Relaxed structures: P63/mmc TlInS2(0001) on R-3m NaInS2(10-11)

8 cells of TlInS2(0001) on 4 of NaInS2(10-11), with [2-1-10] along [1-210]; the film is strained by +0.0% and −0.9% in the plane and +0.4% along its normal. The learned potential PET-MAD placed the film on the substrate, for up to three pairs of terminations. DFT then relaxed up to 6 Å on each side of the interface, with the rest of the substrate held and the rest of the film rigid, and the same atoms of each slab alone.

The interface (48 In, 24 Na, 96 S and 24 Tl atoms), relaxed in r2SCAN+rVV10:
192
Lattice="-7.6152 0 0 3.8076 -13.3142 0 0 0 56" pbc="T T F"
Na -1.945 -9.679 6.902
Na -3.849 -3.022 6.902
S -3.775 -7.7 7.299
S -5.679 -1.043 7.299
S -0.02 -7.823 7.359
S -1.924 -1.166 7.359
In -3.822 -13.216 8.43
In 0.026 -13.139 8.441
In -5.726 -6.559 8.43
In -1.878 -6.482 8.441
S -1.924 -11.369 9.07
S 1.923 -11.428 9.114
S 0.019 -4.771 9.114
S -3.828 -4.712 9.07
Na -3.848 -9.374 9.807
Na 0.037 -9.396 9.819
Na -5.751 -2.717 9.807
Na -1.867 -2.739 9.819
S -1.926 -7.428 10.806
S 1.923 -7.438 10.809
S -3.83 -0.771 10.806
S 0.019 -0.78 10.809
In -1.903 -12.404 11.58
In 1.902 -12.416 11.559
In -0.001 -5.759 11.559
In -3.807 -5.747 11.58
S -3.808 -10.81 12.404
S 0 -10.81 12.404
S -5.711 -4.153 12.404
S -1.904 -4.153 12.404
Na -1.904 -8.835 13.188
Na 1.904 -8.835 13.188
Na -3.808 -2.178 13.188
Na 0 -2.178 13.188
S -3.808 -6.859 13.972
S 0 -6.859 13.972
S -5.711 -0.202 13.972
S -1.904 -0.202 13.972
In -3.808 -11.891 14.814
In 0 -11.891 14.814
In -5.711 -5.234 14.814
In -1.904 -5.234 14.814
S -1.904 -10.266 15.657
S 1.904 -10.266 15.657
S -3.808 -3.609 15.657
S 0 -3.609 15.657
Na -3.808 -8.29 16.44
Na 0 -8.29 16.44
Na -5.711 -1.633 16.44
Na -1.904 -1.633 16.44
S -3.808 -12.972 17.224
S 0 -12.972 17.224
S -5.711 -6.315 17.224
S -1.904 -6.315 17.224
In -1.904 -11.347 18.067
In 1.904 -11.347 18.067
In -3.808 -4.69 18.067
In 0 -4.69 18.067
S -3.808 -9.722 18.909
S 0 -9.722 18.909
S -5.711 -3.064 18.909
S -1.904 -3.064 18.909
Na -1.904 -7.746 19.693
Na 1.904 -7.746 19.693
Na -3.808 -1.089 19.693
Na 0 -1.089 19.693
S -1.904 -12.428 20.476
S 1.904 -12.428 20.476
S -3.808 -5.77 20.476
S 0 -5.77 20.476
In -3.818 -10.832 21.307
In 0.008 -10.833 21.309
In -5.716 -4.167 21.297
In -1.895 -4.174 21.295
S -1.904 -9.127 22.068
S 1.902 -9.147 22.135
S -3.8 -2.473 22.065
S -0.001 -2.478 22.116
Na 0.004 -7.235 23.15
Na -5.704 -0.571 23.11
Na -3.803 -7.232 23.155
Na -1.908 -0.57 23.197
S -5.71 -5.195 23.743
S -1.889 -5.232 23.716
S -3.804 -11.855 23.758
S -0.011 -11.856 23.776
In -1.904 -10.116 24.368
In -3.773 -3.498 24.359
In 1.9 -10.146 24.491
In -0.011 -3.489 24.45
S -5.676 -2.25 25.547
S -3.792 -8.887 25.614
S -0.02 -8.874 25.611
S -1.922 -2.279 25.581
Tl -2.241 -12.996 26.94
Tl -5.673 -6.581 26.914
Tl -1.837 -5.82 27.276
Tl 1.856 -12.193 27.363
Na -1.905 -9.735 27.607
Na -3.784 -2.425 27.665
S -0.072 -11.213 29.324
S -3.812 -4.613 29.287
S -0.014 -4.594 29.306
S -5.721 -1.216 29.33
S -1.921 -1.151 29.308
S -3.803 -11.206 29.352
S 1.888 -7.915 29.437
S -1.929 -7.859 29.46
In -5.737 -3.474 30.732
In -1.904 -3.476 30.733
In 1.869 -10.126 30.778
In -3.843 -6.794 30.839
In -0.002 -6.758 30.809
In -3.82 -0.124 30.771
In -0.022 -0.114 30.786
In -1.924 -10.101 30.928
S 1.878 -12.318 32.242
S -3.821 -2.368 32.174
S -0.019 -2.345 32.186
S -1.921 -12.348 32.262
S -3.849 -9.025 32.303
S -0.002 -9.013 32.292
S -1.927 -5.657 32.271
S -5.723 -5.64 32.263
Tl -3.826 -11.226 34.514
Tl -0.019 -11.226 34.514
Tl -1.923 -7.897 34.514
Tl 1.885 -7.897 34.514
Tl -3.826 -4.569 34.514
Tl -0.019 -4.569 34.514
Tl -5.73 -1.24 34.514
Tl -1.923 -1.24 34.514
S -1.923 -12.335 36.795
S 1.885 -12.335 36.795
S -3.826 -9.007 36.795
S -0.019 -9.007 36.795
S -5.73 -5.678 36.795
S -1.923 -5.678 36.795
S -3.826 -2.35 36.795
S -0.019 -2.35 36.795
In -1.923 -10.116 38.245
In 1.885 -10.116 38.245
In -3.826 -6.788 38.245
In -0.019 -6.788 38.245
In -5.73 -3.459 38.245
In -1.923 -3.459 38.245
In -3.826 -0.131 38.245
In -0.019 -0.131 38.245
S -3.826 -11.226 39.694
S -0.019 -11.226 39.694
S -1.923 -7.897 39.694
S 1.885 -7.897 39.694
S -3.826 -4.569 39.694
S -0.019 -4.569 39.694
S -5.73 -1.24 39.694
S -1.923 -1.24 39.694
Tl -1.923 -12.335 41.975
Tl 1.885 -12.335 41.975
Tl -3.826 -9.007 41.975
Tl -0.019 -9.007 41.975
Tl -5.73 -5.678 41.975
Tl -1.923 -5.678 41.975
Tl -3.826 -2.35 41.975
Tl -0.019 -2.35 41.975
S -3.83 -11.242 44.257
S -0.023 -11.242 44.257
S -1.926 -7.868 44.253
S 1.882 -7.868 44.253
S -3.83 -4.585 44.257
S -0.023 -4.585 44.257
S -5.733 -1.211 44.253
S -1.926 -1.211 44.253
In -1.926 -10.087 45.701
In 1.882 -10.087 45.701
In -3.829 -6.8 45.703
In -0.021 -6.8 45.703
In -5.733 -3.429 45.701
In -1.925 -3.429 45.701
In -3.829 -0.143 45.703
In -0.021 -0.143 45.703
S -3.833 -9.013 47.129
S -0.025 -9.013 47.129
S -3.833 -2.356 47.129
S -0.025 -2.356 47.129
S -1.928 -12.306 47.166
S 1.88 -12.306 47.166
S -5.735 -5.649 47.166
S -1.928 -5.649 47.166
Tl -3.826 -11.173 49.102
Tl -0.018 -11.173 49.102
Tl -3.826 -4.516 49.102
Tl -0.018 -4.516 49.102

The slab of R-3m NaInS2(10-11) alone (24 In, 24 Na and 48 S atoms), relaxed in r2SCAN+rVV10:
96
Lattice="-7.6152 0 0 3.8076 -13.3142 0 0 0 33.6" pbc="T T F"
Na -1.945 -9.679 7.26
Na -3.849 -3.022 7.26
S -0.02 -7.823 7.717
S -3.775 -7.7 7.656
S -1.924 -1.166 7.717
S -5.679 -1.043 7.656
In -3.822 -13.216 8.788
In 0.026 -13.139 8.798
In -5.726 -6.559 8.788
In -1.878 -6.482 8.798
S -1.924 -11.369 9.428
S -3.828 -4.712 9.428
S 1.923 -11.428 9.472
S 0.019 -4.771 9.472
Na -3.848 -9.374 10.165
Na 0.037 -9.396 10.177
Na -5.751 -2.717 10.165
Na -1.867 -2.739 10.177
S -1.926 -7.428 11.163
S 1.923 -7.438 11.167
S -3.83 -0.771 11.163
S 0.019 -0.78 11.167
In -1.903 -12.404 11.938
In 1.902 -12.416 11.917
In -0.001 -5.759 11.917
In -3.807 -5.747 11.938
S -3.808 -10.81 12.762
S 0 -10.81 12.762
S -5.711 -4.153 12.762
S -1.904 -4.153 12.762
Na -1.904 -8.835 13.546
Na 1.904 -8.835 13.546
Na -3.808 -2.178 13.546
Na 0 -2.178 13.546
S -3.808 -6.859 14.329
S 0 -6.859 14.329
S -5.711 -0.202 14.329
S -1.904 -0.202 14.329
In -3.808 -11.891 15.172
In 0 -11.891 15.172
In -5.711 -5.234 15.172
In -1.904 -5.234 15.172
S -1.904 -10.266 16.014
S 1.904 -10.266 16.014
S -3.808 -3.609 16.014
S 0 -3.609 16.014
Na -3.808 -8.29 16.798
Na 0 -8.29 16.798
Na -5.711 -1.633 16.798
Na -1.904 -1.633 16.798
S -3.808 -12.972 17.582
S 0 -12.972 17.582
S -5.711 -6.315 17.582
S -1.904 -6.315 17.582
In -1.904 -11.347 18.424
In 1.904 -11.347 18.424
In -3.808 -4.69 18.424
In 0 -4.69 18.424
S -3.808 -9.722 19.266
S 0 -9.722 19.266
S -5.711 -3.064 19.266
S -1.904 -3.064 19.266
Na -1.904 -7.746 20.05
Na 1.904 -7.746 20.05
Na -3.808 -1.089 20.05
Na 0 -1.089 20.05
S -1.904 -12.428 20.834
S 1.904 -12.428 20.834
S -3.808 -5.77 20.834
S 0 -5.77 20.834
In -3.807 -10.821 21.682
In 0 -10.83 21.662
In -5.711 -4.164 21.682
In -1.903 -4.173 21.662
S -1.883 -9.149 22.43
S 1.886 -9.139 22.432
S -3.787 -2.492 22.43
S -0.018 -2.482 22.432
Na -3.845 -7.191 23.434
Na 0.039 -7.206 23.442
Na -5.749 -0.534 23.435
Na -1.866 -0.55 23.443
S -3.826 -11.813 24.121
S -5.73 -5.156 24.121
S 0.019 -11.872 24.178
S -1.885 -5.214 24.178
In -1.921 -10.1 24.792
In 1.919 -10.037 24.806
In -3.826 -3.442 24.792
In 0.015 -3.38 24.805
S -0.026 -8.859 25.912
S -3.783 -8.785 25.879
S -1.93 -2.203 25.912
S -5.688 -2.127 25.879
Na -1.876 -6.908 26.406
Na -3.78 -0.252 26.406

The strained slab of P63/mmc TlInS2(0001) alone (24 In, 48 S and 24 Tl atoms), relaxed in r2SCAN+rVV10:
96
Lattice="-7.6152 0 0 3.8076 -13.3142 0 0 0 35.84" pbc="T T F"
Tl -1.918 -12.381 7.099
Tl 1.889 -12.382 7.099
Tl -5.725 -5.726 7.1
Tl -1.919 -5.726 7.1
S -3.823 -11.235 8.991
S -0.015 -11.235 8.991
S -1.919 -7.878 9.033
S 1.888 -7.878 9.034
S -3.822 -4.578 8.992
S -0.015 -4.578 8.991
S -5.727 -1.22 9.034
S -1.919 -1.22 9.033
In -1.919 -10.094 10.471
In 1.889 -10.094 10.471
In -3.823 -6.799 10.462
In -0.015 -6.799 10.462
In -5.726 -3.437 10.471
In -1.918 -3.436 10.471
In -3.822 -0.142 10.462
In -0.015 -0.142 10.462
S -1.919 -12.308 11.913
S 1.889 -12.308 11.913
S -3.822 -9.02 11.917
S -0.015 -9.02 11.916
S -5.726 -5.651 11.912
S -1.919 -5.651 11.913
S -3.823 -2.363 11.917
S -0.014 -2.362 11.917
Tl -3.821 -11.215 14.189
Tl -0.013 -11.215 14.189
Tl -1.917 -7.887 14.189
Tl 1.891 -7.887 14.189
Tl -3.821 -4.558 14.189
Tl -0.013 -4.558 14.189
Tl -5.724 -1.23 14.189
Tl -1.917 -1.23 14.189
S -1.917 -12.325 16.47
S 1.891 -12.325 16.47
S -3.821 -8.996 16.47
S -0.013 -8.996 16.47
S -5.724 -5.668 16.47
S -1.917 -5.668 16.47
S -3.82 -2.339 16.47
S -0.013 -2.339 16.47
In -1.917 -10.106 17.919
In 1.891 -10.106 17.919
In -3.821 -6.777 17.919
In -0.013 -6.777 17.919
In -5.724 -3.449 17.919
In -1.917 -3.449 17.919
In -3.821 -0.12 17.919
In -0.013 -0.12 17.919
S -3.821 -11.215 19.368
S -0.013 -11.215 19.368
S -1.917 -7.887 19.368
S 1.891 -7.887 19.368
S -3.821 -4.558 19.368
S -0.013 -4.558 19.368
S -5.724 -1.23 19.368
S -1.917 -1.23 19.368
Tl -1.917 -12.325 21.649
Tl 1.891 -12.325 21.649
Tl -3.821 -8.996 21.649
Tl -0.013 -8.996 21.649
Tl -5.724 -5.668 21.649
Tl -1.917 -5.668 21.649
Tl -3.82 -2.339 21.649
Tl -0.013 -2.339 21.649
S -3.824 -11.231 23.931
S -0.017 -11.231 23.931
S -1.92 -7.858 23.927
S 1.888 -7.858 23.927
S -3.824 -4.574 23.931
S -0.017 -4.574 23.931
S -5.727 -1.201 23.927
S -1.92 -1.201 23.927
In -1.92 -10.076 25.375
In 1.888 -10.076 25.375
In -3.823 -6.79 25.377
In -0.015 -6.79 25.377
In -5.727 -3.419 25.375
In -1.919 -3.419 25.375
In -3.823 -0.133 25.377
In -0.015 -0.133 25.377
S -1.922 -12.296 26.841
S 1.886 -12.296 26.841
S -3.827 -9.003 26.803
S -0.019 -9.003 26.803
S -5.729 -5.639 26.841
S -1.922 -5.639 26.841
S -3.827 -2.346 26.803
S -0.019 -2.346 26.803
Tl -3.82 -11.163 28.776
Tl -0.012 -11.163 28.776
Tl -3.82 -4.506 28.776
Tl -0.012 -4.506 28.776
